Relaxed structures from a DFT study of the N vacancy at the threading mixed (a+c) dislocation in GaN (P63mc)

They can include metastable forms and reference structures, such as a clean host or a free molecule. Learned potentials proposed many of the starting structures, and made any amorphous part.

The defect in the dipole's cell (Ga336N335, charge +1), relaxed in r2SCAN:
671
Lattice="19.2073 -19.3712 2.4399 18.9034 19.3712 -3.2153 0 0 10.3674" pbc="T T T"
N 16.954 11.998 -1.871
N 21.715 9.214 -1.77
N 20.17 11.986 -1.758
N 23.339 11.994 -1.79
N 15.475 14.849 -1.822
N 18.726 14.771 -1.665
Ga 13.679 10.164 -1.555
N 21.921 14.763 -1.639
Ga 28.032 7.492 -1.459
N 17.447 17.575 -1.456
Ga 26.449 10.174 -1.356
N 20.626 17.537 -1.44
Ga 16.895 10.121 -1.278
Ga 15.339 12.951 -1.324
Ga 24.914 7.429 -1.18
Ga 23.301 10.161 -1.172
Ga 24.938 12.919 -1.181
Ga 26.605 4.721 -1.09
Ga 18.549 7.352 -1.139
Ga 21.76 7.389 -1.078
Ga 20.116 10.135 -1.147
Ga 18.574 12.901 -1.132
Ga 21.775 12.908 -1.09
Ga 17.154 15.701 -1.01
Ga 20.338 4.614 -0.907
Ga 23.512 4.648 -0.925
Ga 20.359 15.673 -0.944
Ga 28.594 2.089 -0.769
Ga 25.453 1.908 -0.676
Ga 19.082 18.454 -0.725
Ga 35.333 0.979 -0.649
Ga 32.205 1.272 -0.634
Ga 19.14 1.823 -0.62
Ga 22.298 1.864 -0.624
Ga 30.319 -0.501 -0.507
N 32.483 4.734 -0.445
Ga 21.057 -0.929 -0.292
Ga 24.217 -0.894 -0.318
Ga 27.358 -0.81 -0.338
N 7.077 4.641 -0.285
Ga 34.145 3.798 -0.171
Ga 12.849 0.539 -0.129
N 10.353 4.576 -0.115
N 8.862 7.397 -0.067
Ga 26.213 -3.636 0.022
Ga 9.88 0.842 0.028
Ga 3.564 0.919 0.042
Ga 6.729 0.912 0.034
N 31.318 -4.392 0.115
N 10.524 10.209 0.095
Ga 29.495 -3.573 0.241
N 12.12 7.325 0.217
Ga 16.794 -3.798 0.317
Ga 5.441 3.695 0.257
Ga 8.652 3.664 0.327
N 13.719 4.408 0.402
N 29.553 4.822 0.402
Ga 7.21 6.468 0.449
N 13.724 10.182 0.417
N 27.997 7.47 0.478
Ga 11.926 3.575 0.555
Ga 10.428 6.413 0.636
N 15.331 7.285 0.59
N 26.411 10.182 0.588
N 15.374 12.975 0.644
Ga 31.277 -6.296 0.722
N 12.204 -4.767 0.728
N 16.918 10.126 0.688
Ga 15.401 -6.582 0.835
Ga 31.194 4.037 0.76
N 26.605 4.688 0.847
N 18.569 7.332 0.825
N 24.901 7.416 0.764
N 20.118 10.136 0.81
N 23.283 10.166 0.778
N 18.573 12.919 0.828
N 24.896 12.945 0.768
N 10.643 -7.43 0.892
N 17.132 4.504 0.929
N 21.766 7.375 0.877
Ga 12.083 9.205 0.863
N 21.751 12.928 0.864
N 33.471 -1.647 0.974
N 23.53 4.622 1.026
Ga 13.674 6.289 1.015
Ga 29.623 6.641 0.989
N 17.132 15.731 0.951
N 20.323 15.705 1.013
Ga 13.854 -9.258 1.078
N 20.367 4.581 1.053
Ga 28.022 9.287 1.09
Ga 13.698 12.055 1.067
N 7.552 -7.386 1.242
Ga 13.847 -4.055 1.188
Ga 33.124 -3.532 1.231
N 28.639 2.022 1.172
Ga 15.278 9.175 1.186
N 19.039 18.495 1.229
Ga 12.279 -6.576 1.34
N 9.224 -4.663 1.269
N 35.342 1.037 1.309
N 32.215 1.357 1.298
N 19.171 1.779 1.339
N 22.334 1.833 1.333
N 25.494 1.876 1.278
Ga 26.505 6.537 1.349
Ga 16.934 11.984 1.346
N 30.29 -0.528 1.415
N 16.013 1.634 1.353
Ga 16.954 6.4 1.405
Ga 18.511 9.201 1.404
Ga 24.88 9.253 1.356
Ga 23.34 11.995 1.444
Ga 15.452 14.804 1.391
Ga 10.698 -9.222 1.518
N 6.158 -4.607 1.495
Ga 28.188 3.841 1.493
Ga 23.373 6.481 1.534
Ga 21.717 9.227 1.46
Ga 20.157 11.979 1.468
N 11.199 -1.983 1.562
N 24.246 -0.926 1.636
N 27.373 -0.854 1.61
Ga 15.608 3.508 1.588
Ga 20.191 6.452 1.554
Ga 18.703 14.747 1.556
Ga 21.902 14.748 1.59
N 8.055 -1.849 1.681
N 14.761 -1.369 1.703
N 17.905 -1.06 1.724
N 21.084 -0.967 1.665
Ga 35.139 -0.85 1.722
Ga 18.811 3.652 1.748
Ga 25.133 3.733 1.703
Ga 9.164 -6.497 1.786
N 4.893 -1.832 1.754
N 12.833 0.57 1.801
Ga 21.996 3.698 1.777
N 34.121 3.885 1.769
Ga 17.429 17.538 1.767
Ga 20.6 17.514 1.787
Ga 10.83 -3.82 1.85
N 23.035 -3.714 1.945
Ga 32.113 -0.575 1.86
N 19.876 -3.753 2.021
N 26.243 -3.675 1.983
N 3.588 0.943 1.998
N 6.754 0.94 1.988
N 9.895 0.883 1.979
Ga 27.142 1.024 1.992
Ga 30.336 1.451 2.02
N 23.065 -14.725 2.116
Ga 7.764 -3.706 2.133
Ga 17.67 0.828 2.105
Ga 20.804 0.907 2.082
Ga 23.962 0.945 2.053
Ga 33.842 2.031 2.099
N 19.892 -14.721 2.182
N 24.827 -11.969 2.247
N 21.624 -6.489 2.187
N 24.818 -6.461 2.169
N 29.509 -3.561 2.18
Ga 14.654 0.576 2.248
N 5.467 3.72 2.214
N 21.628 -11.98 2.264
N 23.27 -9.226 2.257
N 26.488 -9.198 2.316
N 28.058 -6.4 2.319
N 16.772 -3.884 2.255
Ga 4.628 -3.69 2.251
Ga 29.039 -1.676 2.337
N 8.684 3.7 2.289
N 16.773 -14.649 2.375
N 18.471 -11.967 2.426
N 20.093 -9.247 2.357
N 18.473 -6.541 2.373
Ga 19.554 -1.887 2.44
Ga 22.715 -1.844 2.385
Ga 25.877 -1.797 2.378
Ga 12.875 -1.395 2.404
Ga 9.703 -1.001 2.383
Ga 6.518 -0.929 2.446
N 7.233 6.489 2.409
Ga 19.602 -18.449 2.511
Ga 16.391 -2.037 2.533
Ga 3.345 -0.923 2.481
N 11.96 3.598 2.513
N 16.933 -9.262 2.62
N 31.089 3.723 2.571
N 10.465 6.432 2.603
Ga 21.471 -15.684 2.715
N 31.343 -6.29 2.7
Ga 21.492 -4.625 2.689
Ga 24.668 -4.588 2.665
Ga 11.562 1.701 2.712
Ga 2.041 1.848 2.723
Ga 8.383 1.819 2.721
Ga 5.209 1.851 2.704
Ga 18.329 -15.674 2.827
Ga 23.222 -12.908 2.847
N 15.321 -11.95 2.758
Ga 23.238 -7.373 2.841
N 15.341 -6.562 2.774
Ga 27.926 -4.501 2.79
N 12.119 9.2 2.835
Ga 20.061 -12.918 2.934
Ga 21.697 -10.154 2.934
Ga 24.874 -10.127 2.907
Ga 20.089 -7.411 2.95
Ga 26.442 -7.33 2.896
Ga 18.389 -4.686 2.858
Ga 7.098 4.614 2.936
Ga 32.684 4.682 2.895
N 29.567 6.508 2.913
Ga 28.085 -10.114 3.032
N 13.788 -9.241 3.019
N 13.729 -3.783 3.007
N 13.737 6.299 2.993
N 27.978 9.232 3.029
N 13.718 12.07 3.041
Ga 18.554 -10.162 3.116
Ga 29.679 -7.274 3.135
Ga 10.359 4.532 3.097
Ga 8.851 7.379 3.15
Ga 16.94 -12.882 3.176
N 12.197 -11.897 3.228
Ga 16.968 -7.444 3.236
N 33.116 -3.519 3.188
N 15.309 9.174 3.158
N 12.216 -6.528 3.279
Ga 15.32 -4.723 3.331
N 26.459 6.487 3.29
N 24.856 9.23 3.302
Ga 10.49 10.193 3.307
N 16.952 12.001 3.313
Ga 31.371 -4.429 3.354
N 28.134 3.766 3.421
N 16.982 6.381 3.371
Ga 12.081 7.299 3.426
N 18.526 9.198 3.366
N 21.713 9.215 3.414
N 20.17 11.987 3.425
N 23.338 11.994 3.394
N 15.471 14.858 3.364
Ga 15.412 -10.15 3.452
N 10.641 -9.208 3.459
N 15.542 3.521 3.525
N 20.184 6.428 3.511
N 23.345 6.448 3.484
N 18.724 14.773 3.519
N 21.92 14.763 3.545
Ga 13.818 -12.827 3.588
N 25.085 3.684 3.65
Ga 13.758 4.419 3.639
Ga 29.777 4.704 3.619
Ga 13.679 10.165 3.628
Ga 13.843 -7.443 3.676
N 9.106 -6.464 3.729
N 35.105 -0.81 3.674
N 18.772 3.622 3.706
N 21.954 3.656 3.731
Ga 28.055 7.442 3.718
N 20.625 17.538 3.744
N 17.447 17.579 3.728
N 10.736 -3.74 3.786
N 32.088 -0.544 3.798
Ga 15.297 7.291 3.8
Ga 26.455 10.162 3.828
Ga 12.274 -10.1 3.888
Ga 16.894 10.122 3.906
Ga 15.337 12.955 3.859
Ga 12.351 -4.725 3.974
N 20.753 0.859 4.035
N 23.903 0.895 4.007
N 27.076 0.971 3.95
N 30.254 1.33 3.951
Ga 18.549 7.352 4.045
Ga 24.917 7.427 4.003
Ga 20.116 10.135 4.037
Ga 23.301 10.16 4.012
Ga 24.939 12.915 4.002
Ga 10.711 -7.411 4.138
N 7.699 -3.66 4.08
N 17.622 0.787 4.055
N 33.827 2.106 4.052
Ga 17.085 4.556 4.142
Ga 26.626 4.722 4.095
Ga 21.759 7.39 4.106
Ga 18.573 12.902 4.051
Ga 21.775 12.908 4.094
N 4.578 -3.653 4.202
Ga 33.465 -1.717 4.193
N 14.617 0.548 4.181
Ga 17.153 15.704 4.174
Ga 20.359 15.674 4.24
N 22.666 -1.894 4.339
N 25.832 -1.851 4.334
N 28.967 -1.767 4.296
N 12.823 -1.326 4.34
N 9.645 -0.951 4.343
Ga 20.337 4.614 4.277
Ga 23.513 4.649 4.258
N 19.505 -1.94 4.395
N 3.294 -0.882 4.435
N 6.46 -0.884 4.402
Ga 28.573 2.079 4.398
N 19.621 -18.419 4.467
Ga 7.577 -7.382 4.485
Ga 9.254 -4.688 4.513
N 16.389 -2.115 4.484
Ga 35.321 0.982 4.529
Ga 32.163 1.316 4.517
Ga 25.45 1.909 4.498
Ga 19.082 18.455 4.46
N 21.443 -4.665 4.641
N 24.642 -4.621 4.625
Ga 30.32 -0.536 4.644
Ga 15.987 1.711 4.575
Ga 19.139 1.822 4.563
Ga 22.297 1.864 4.558
N 21.489 -15.66 4.668
Ga 6.152 -4.621 4.731
N 11.499 1.784 4.67
N 1.99 1.887 4.677
N 5.164 1.89 4.659
N 8.343 1.866 4.677
N 18.335 -15.642 4.775
N 23.231 -12.891 4.801
N 23.218 -7.388 4.796
N 18.313 -4.742 4.803
N 27.917 -4.552 4.76
Ga 11.148 -2.07 4.796
Ga 27.358 -0.817 4.844
N 32.556 4.777 4.821
N 20.054 -12.901 4.883
N 21.682 -10.151 4.885
N 24.881 -10.123 4.865
N 20.044 -7.43 4.896
N 26.447 -7.345 4.86
Ga 8.024 -1.881 4.907
Ga 14.733 -1.285 4.94
Ga 17.883 -0.998 4.945
Ga 21.057 -0.929 4.891
Ga 24.216 -0.894 4.865
N 7.078 4.641 4.898
N 28.11 -10.112 4.998
Ga 4.865 -1.853 4.982
N 16.91 -12.858 5.114
N 18.517 -10.162 5.06
N 29.717 -7.287 5.109
Ga 12.849 0.539 5.055
Ga 34.175 3.803 5.058
N 10.353 4.576 5.068
N 8.862 7.396 5.117
Ga 18.088 -17.504 5.229
N 16.9 -7.473 5.179
Ga 23.009 -3.682 5.171
Ga 26.211 -3.64 5.204
Ga 9.88 0.842 5.212
Ga 3.563 0.919 5.226
Ga 6.729 0.913 5.218
Ga 23.104 -14.752 5.345
N 15.201 -4.814 5.269
N 31.314 -4.387 5.299
Ga 19.861 -3.713 5.253
N 10.525 10.208 5.279
Ga 19.95 -14.755 5.416
N 15.356 -10.163 5.392
Ga 21.623 -6.464 5.42
Ga 24.799 -6.436 5.395
Ga 29.485 -3.571 5.417
Ga 5.442 3.695 5.44
N 12.12 7.325 5.4
N 13.761 -12.858 5.529
Ga 21.661 -11.992 5.497
Ga 24.838 -11.979 5.473
Ga 23.276 -9.217 5.487
Ga 26.474 -9.195 5.538
Ga 28.02 -6.386 5.538
Ga 16.792 -3.8 5.502
Ga 8.653 3.664 5.511
Ga 16.848 -14.706 5.602
Ga 20.121 -9.239 5.593
N 13.765 -7.482 5.616
Ga 18.495 -6.511 5.613
N 13.719 4.408 5.585
N 29.683 4.697 5.587
Ga 7.21 6.468 5.633
N 13.724 10.182 5.601
Ga 18.529 -11.986 5.667
Ga 11.926 3.575 5.739
N 28.019 7.436 5.658
N 12.206 -10.145 5.827
Ga 10.429 6.413 5.82
N 15.332 7.285 5.773
N 26.421 10.169 5.772
N 15.374 12.975 5.827
Ga 16.986 -9.268 5.861
Ga 31.276 -6.293 5.905
N 12.202 -4.773 5.912
N 16.919 10.126 5.872
Ga 15.401 -11.976 5.989
Ga 15.399 -6.587 6.02
N 26.626 4.682 6.039
N 18.57 7.332 6.008
N 24.91 7.411 5.95
Ga 12.083 9.205 6.046
N 20.119 10.135 5.994
N 23.286 10.163 5.962
N 18.574 12.919 6.011
N 21.753 12.927 6.048
N 24.899 12.94 5.951
N 10.644 -7.441 6.077
Ga 31.33 3.973 6.119
N 17.133 4.505 6.113
Ga 29.651 6.559 6.084
N 21.769 7.374 6.061
N 17.132 15.731 6.135
N 33.473 -1.625 6.163
N 20.369 4.581 6.237
N 23.536 4.621 6.211
Ga 13.675 6.289 6.199
N 20.323 15.705 6.196
Ga 13.849 -9.268 6.264
Ga 28.035 9.262 6.259
Ga 13.698 12.053 6.251
N 7.553 -7.392 6.428
Ga 13.845 -4.061 6.371
Ga 33.116 -3.525 6.411
N 28.608 1.991 6.354
Ga 15.279 9.174 6.37
N 19.038 18.495 6.414
Ga 12.294 -11.932 6.478
Ga 12.277 -6.582 6.524
N 9.224 -4.667 6.452
N 35.32 1.04 6.493
N 32.119 1.51 6.469
N 16.012 1.635 6.536
N 19.17 1.779 6.523
N 22.331 1.833 6.516
N 25.485 1.872 6.458
Ga 26.517 6.531 6.528
Ga 24.885 9.249 6.538
Ga 16.934 11.984 6.529
N 30.304 -0.579 6.585
Ga 28.23 3.831 6.618
Ga 16.955 6.4 6.588
Ga 18.512 9.201 6.588
Ga 21.719 9.227 6.644
Ga 23.342 11.993 6.627
Ga 15.451 14.804 6.574
Ga 10.698 -9.239 6.7
N 6.158 -4.609 6.679
N 11.2 -1.985 6.746
Ga 20.193 6.452 6.737
Ga 23.377 6.48 6.715
Ga 20.158 11.979 6.651
Ga 18.703 14.747 6.74
N 21.084 -0.967 6.848
N 24.246 -0.926 6.82
N 27.377 -0.858 6.797
Ga 15.608 3.508 6.772
Ga 21.902 14.747 6.774
N 8.055 -1.85 6.864
N 4.893 -1.832 6.938
N 14.762 -1.368 6.887
N 17.905 -1.059 6.907
Ga 35.146 -0.847 6.912
Ga 18.812 3.652 6.931
Ga 25.143 3.731 6.876
Ga 9.165 -6.503 6.969
Ga 10.829 -3.822 7.034
Ga 32.119 -0.571 7.043
N 12.832 0.569 6.985
Ga 22 3.698 6.96
N 34.155 3.885 6.998
Ga 17.428 17.537 6.953
Ga 20.6 17.514 6.971
N 23.035 -3.714 7.128
N 18.034 -17.456 7.183
N 19.876 -3.752 7.204
N 26.242 -3.678 7.166
N 3.586 0.943 7.181
N 6.753 0.939 7.172
N 9.895 0.882 7.163
Ga 23.956 0.946 7.236
Ga 27.113 1.018 7.181
Ga 30.235 1.297 7.151
N 23.067 -14.725 7.3
Ga 7.765 -3.708 7.317
Ga 17.669 0.828 7.289
Ga 20.802 0.908 7.265
Ga 33.834 2.041 7.289
N 19.898 -14.72 7.365
N 21.63 -11.98 7.448
N 24.828 -11.969 7.431
N 23.27 -9.226 7.441
N 21.624 -6.488 7.371
N 24.818 -6.462 7.353
N 16.772 -3.884 7.439
Ga 4.629 -3.691 7.434
N 29.503 -3.57 7.362
Ga 14.654 0.576 7.432
N 5.467 3.72 7.398
N 16.783 -14.652 7.547
N 20.094 -9.246 7.54
N 26.488 -9.2 7.5
N 28.057 -6.404 7.503
Ga 29.031 -1.698 7.532
N 8.684 3.699 7.473
N 18.476 -11.966 7.61
N 18.474 -6.539 7.556
Ga 19.555 -1.886 7.624
Ga 22.715 -1.844 7.568
Ga 25.876 -1.801 7.561
Ga 12.876 -1.397 7.588
Ga 9.703 -1.002 7.567
Ga 6.518 -0.93 7.63
N 7.233 6.489 7.593
Ga 19.6 -18.45 7.696
Ga 16.391 -2.036 7.716
Ga 3.345 -0.923 7.665
N 11.96 3.597 7.697
N 16.936 -9.257 7.803
Ga 24.667 -4.589 7.849
N 10.465 6.432 7.787
Ga 21.474 -15.684 7.898
N 15.331 -11.936 7.932
N 31.343 -6.292 7.882
Ga 21.492 -4.625 7.872
Ga 11.562 1.7 7.896
Ga 2.038 1.848 7.906
Ga 8.383 1.818 7.904
Ga 5.209 1.851 7.888
Ga 18.336 -15.672 8.006
Ga 23.223 -12.909 8.03
Ga 23.237 -7.374 8.025
N 15.34 -6.561 7.958
Ga 18.389 -4.684 8.042
Ga 27.923 -4.508 7.974
Ga 32.57 4.704 7.977
N 29.568 6.566 8.036
N 12.119 9.199 8.019
Ga 20.064 -12.918 8.118
Ga 21.698 -10.154 8.117
Ga 24.875 -10.128 8.091
Ga 20.09 -7.41 8.133
Ga 26.441 -7.332 8.08
Ga 7.099 4.614 8.12
Ga 28.085 -10.114 8.216
N 13.788 -9.241 8.204
N 13.728 -3.782 8.189
N 13.737 6.299 8.177
N 27.977 9.253 8.203
N 13.719 12.068 8.224
Ga 16.941 -12.881 8.35
Ga 18.555 -10.16 8.299
Ga 29.679 -7.275 8.319
Ga 10.359 4.532 8.281
Ga 8.851 7.379 8.333
N 15.309 9.173 8.342
N 12.215 -11.898 8.414
Ga 16.97 -7.44 8.419
N 33.114 -3.517 8.368
N 12.214 -6.529 8.463
Ga 15.319 -4.721 8.514
Ga 31.373 -4.435 8.539
N 26.469 6.489 8.477
N 18.527 9.197 8.549
N 24.858 9.231 8.486
Ga 10.49 10.193 8.491
Ga 15.416 -10.145 8.634
N 10.642 -9.211 8.64
N 28.153 3.757 8.561
N 16.982 6.38 8.555
Ga 12.081 7.298 8.61
N 15.543 3.521 8.709
N 20.186 6.427 8.694
N 23.348 6.447 8.667
Ga 13.841 -12.816 8.785
N 25.087 3.678 8.826
Ga 13.759 4.419 8.822
Ga 13.842 -7.442 8.859
N 9.106 -6.466 8.912
N 35.103 -0.81 8.862
N 18.773 3.621 8.89
N 21.956 3.655 8.914
Ga 29.532 4.933 8.91
N 10.735 -3.74 8.969
N 32.082 -0.542 8.967
Ga 15.297 7.291 8.984
Ga 12.273 -10.105 9.069
N 27.091 0.988 9.139
N 30.301 1.423 9.09
Ga 12.351 -4.726 9.158
N 17.623 0.788 9.239
N 20.754 0.86 9.219
N 23.908 0.896 9.192
N 33.83 2.095 9.231
Ga 10.711 -7.414 9.32
N 7.7 -3.661 9.263
Ga 17.086 4.556 9.326
N 4.579 -3.655 9.386
Ga 33.462 -1.722 9.38
N 14.617 0.549 9.365
N 22.667 -1.893 9.523
N 25.835 -1.846 9.515
N 28.978 -1.737 9.478
N 12.823 -1.326 9.524
N 9.645 -0.952 9.526
N 19.506 -1.94 9.579
N 3.294 -0.883 9.619
N 6.46 -0.885 9.586
N 19.613 -18.417 9.652
Ga 7.581 -7.39 9.666
Ga 9.254 -4.69 9.695
N 16.39 -2.114 9.667
N 21.444 -4.664 9.824
N 24.644 -4.619 9.809
Ga 15.987 1.711 9.758
N 5.164 1.89 9.843
N 21.491 -15.66 9.852
Ga 6.153 -4.624 9.914
N 27.923 -4.545 9.944
N 11.499 1.784 9.854
N 1.99 1.888 9.86
N 8.343 1.866 9.861
N 18.339 -15.637 9.956
N 23.232 -12.891 9.985
N 24.881 -10.122 10.049
N 23.22 -7.387 9.98
N 26.449 -7.342 10.044
N 18.314 -4.741 9.987
Ga 11.148 -2.07 9.979
N 20.056 -12.901 10.068
N 21.684 -10.151 10.068
N 20.046 -7.429 10.08
Ga 8.024 -1.882 10.091
Ga 14.734 -1.284 10.124
Ga 17.883 -0.997 10.129
N 18.519 -10.158 10.244
N 28.11 -10.112 10.182
Ga 4.865 -1.854 10.166
N 16.913 -12.853 10.293
N 29.717 -7.287 10.292
Ga 18.08 -17.497 10.409
N 16.901 -7.469 10.362
Ga 19.862 -3.712 10.437
Ga 23.01 -3.681 10.356
Ga 23.105 -14.752 10.529
N 15.202 -4.81 10.452
Ga 19.953 -14.755 10.599
N 15.36 -10.158 10.576
Ga 21.624 -6.463 10.603
Ga 24.801 -6.434 10.579
N 13.767 -12.811 10.733
Ga 21.662 -11.991 10.681
Ga 24.839 -11.979 10.657
Ga 23.277 -9.216 10.671
Ga 26.475 -9.194 10.722
Ga 28.022 -6.383 10.722
Ga 16.864 -14.693 10.803
Ga 18.532 -11.982 10.848
Ga 20.122 -9.237 10.777
N 13.767 -7.474 10.799
Ga 18.497 -6.509 10.797
N 12.204 -10.12 11.009
Ga 16.989 -9.264 11.045
Ga 15.416 -11.968 11.182
Ga 12.301 -11.895 11.655
N 18.035 -17.454 12.363
